Relaxed structures: Hf2Nb2In

In Hf2Nb2In, one In atom in 5 was replaced by Mg, Al or Ag. All runs used one cell of 25 atoms, in which the atoms and the lattice relaxed.

Hf2Nb2In (I4/mmm), relaxed in PBEsol:
{"group": "I4/mmm", "cell": {"a": 3.392, "c": 17.138}, "sites": [["Hf", "4e", 0, 0, 0.3908], ["In", "2a", 0, 0, 0], ["Nb", "4e", 0, 0, 0.2064]]}

Hf2Nb2In (I4/mmm), relaxed in HSE06:
{"group": "I4/mmm", "cell": {"a": 3.435, "c": 17.248}, "sites": [["Hf", "4e", 0, 0, 0.3899], ["In", "2a", 0, 0, 0], ["Nb", "4e", 0, 0, 0.2067]]}

Hf2Nb2In (I4/mmm), relaxed in HISS:
{"group": "I4/mmm", "cell": {"a": 3.441, "c": 17.156}, "sites": [["Hf", "4e", 0, 0, 0.3904], ["In", "2a", 0, 0, 0], ["Nb", "4e", 0, 0, 0.2066]]}

Mg substituting for In in Hf2Nb2In (I4/mmm), 1 in 5, relaxed in r2SCAN:
{"group": "I4/m", "cell": {"a": 7.629, "c": 17.418}, "sites": [["Hf", "4e", 0, 0, 0.3927], ["Hf", "16i", 0.101, 0.2971, 0.1102], ["In", "8h", 0.1042, 0.3074, 0.5], ["Mg", "2a", 0, 0, 0], ["Nb", "4e", 0, 0, 0.2075], ["Nb", "16i", 0.0989, 0.3003, 0.2936]]}

Mg substituting for In in Hf2Nb2In (I4/mmm), 1 in 5, relaxed in PBEsol:
{"group": "I4/m", "cell": {"a": 7.536, "c": 17.364}, "sites": [["Hf", "4e", 0, 0, 0.3924], ["Hf", "16i", 0.101, 0.2974, 0.1105], ["In", "8h", 0.1042, 0.3071, 0.5], ["Mg", "2a", 0, 0, 0], ["Nb", "4e", 0, 0, 0.2076], ["Nb", "16i", 0.0989, 0.3002, 0.2933]]}

Mg substituting for In in Hf2Nb2In (I4/mmm), 1 in 5, relaxed in HSE06:
{"group": "I4/m", "cell": {"a": 7.64, "c": 17.426}, "sites": [["Hf", "4e", 0, 0, 0.3916], ["Hf", "16i", 0.1009, 0.2962, 0.1111], ["In", "8h", 0.1032, 0.308, 0.5], ["Mg", "2a", 0, 0, 0], ["Nb", "4e", 0, 0, 0.2086], ["Nb", "16i", 0.0987, 0.3006, 0.2933]]}

Mg substituting for In in Hf2Nb2In (I4/mmm), 1 in 5, relaxed in HISS:
{"group": "I4/m", "cell": {"a": 7.663, "c": 17.306}, "sites": [["Hf", "4e", 0, 0, 0.3923], ["Hf", "16i", 0.101, 0.2958, 0.1104], ["In", "8h", 0.1025, 0.3085, 0.5], ["Mg", "2a", 0, 0, 0], ["Nb", "4e", 0, 0, 0.2087], ["Nb", "16i", 0.0987, 0.3007, 0.2936]]}

Al substituting for In in Hf2Nb2In (I4/mmm), 1 in 5, relaxed in r2SCAN:
{"group": "I4/m", "cell": {"a": 7.667, "c": 17.05}, "sites": [["Al", "2a", 0, 0, 0], ["Hf", "4e", 0, 0, 0.3918], ["Hf", "16i", 0.0998, 0.2953, 0.1071], ["In", "8h", 0.099, 0.3016, 0.5], ["Nb", "4e", 0, 0, 0.2056], ["Nb", "16i", 0.0991, 0.3013, 0.2941]]}

Al substituting for In in Hf2Nb2In (I4/mmm), 1 in 5, relaxed in PBEsol:
{"group": "I4/m", "cell": {"a": 7.581, "c": 16.973}, "sites": [["Al", "2a", 0, 0, 0], ["Hf", "4e", 0, 0, 0.3917], ["Hf", "16i", 0.0998, 0.2955, 0.1074], ["In", "8h", 0.0992, 0.3017, 0.5], ["Nb", "4e", 0, 0, 0.2059], ["Nb", "16i", 0.0992, 0.301, 0.294]]}

Al substituting for In in Hf2Nb2In (I4/mmm), 1 in 5, relaxed in HSE06:
{"group": "I4/m", "cell": {"a": 7.671, "c": 17.102}, "sites": [["Al", "2a", 0, 0, 0], ["Hf", "4e", 0, 0, 0.3908], ["Hf", "16i", 0.1, 0.2952, 0.1083], ["In", "8h", 0.099, 0.3021, 0.5], ["Nb", "4e", 0, 0, 0.2061], ["Nb", "16i", 0.0989, 0.3014, 0.2935]]}

Al substituting for In in Hf2Nb2In (I4/mmm), 1 in 5, relaxed in HISS:
{"group": "I4/m", "cell": {"a": 7.685, "c": 17.015}, "sites": [["Al", "2a", 0, 0, 0], ["Hf", "4e", 0, 0, 0.3913], ["Hf", "16i", 0.1, 0.2952, 0.1078], ["In", "8h", 0.099, 0.3022, 0.5], ["Nb", "4e", 0, 0, 0.2057], ["Nb", "16i", 0.0988, 0.3014, 0.2936]]}

Ag substituting for In in Hf2Nb2In (I4/mmm), 1 in 5, relaxed in r2SCAN:
{"group": "I4/m", "cell": {"a": 7.636, "c": 17.25}, "sites": [["Ag", "2a", 0, 0, 0], ["Hf", "4e", 0, 0, 0.3923], ["Hf", "16i", 0.0994, 0.292, 0.1081], ["In", "8h", 0.0983, 0.3052, 0.5], ["Nb", "4e", 0, 0, 0.2098], ["Nb", "16i", 0.0982, 0.3017, 0.2947]]}

Ag substituting for In in Hf2Nb2In (I4/mmm), 1 in 5, relaxed in PBEsol:
{"group": "I4/m", "cell": {"a": 7.548, "c": 17.166}, "sites": [["Ag", "2a", 0, 0, 0], ["Hf", "4e", 0, 0, 0.3921], ["Hf", "16i", 0.0993, 0.2924, 0.1083], ["In", "8h", 0.0987, 0.3047, 0.5], ["Nb", "4e", 0, 0, 0.2094], ["Nb", "16i", 0.0983, 0.3015, 0.2944]]}

Ag substituting for In in Hf2Nb2In (I4/mmm), 1 in 5, relaxed in HSE06:
{"group": "I4/m", "cell": {"a": 7.643, "c": 17.296}, "sites": [["Ag", "2a", 0, 0, 0], ["Hf", "4e", 0, 0, 0.3911], ["Hf", "16i", 0.0992, 0.2917, 0.1092], ["In", "8h", 0.0981, 0.3056, 0.5], ["Nb", "4e", 0, 0, 0.2112], ["Nb", "16i", 0.0981, 0.3019, 0.2943]]}

Ag substituting for In in Hf2Nb2In (I4/mmm), 1 in 5, relaxed in HISS:
{"group": "I4/m", "cell": {"a": 7.661, "c": 17.201}, "sites": [["Ag", "2a", 0, 0, 0], ["Hf", "4e", 0, 0, 0.3917], ["Hf", "16i", 0.0993, 0.2916, 0.1087], ["In", "8h", 0.0977, 0.306, 0.5], ["Nb", "4e", 0, 0, 0.2117], ["Nb", "16i", 0.0981, 0.3018, 0.2946]]}
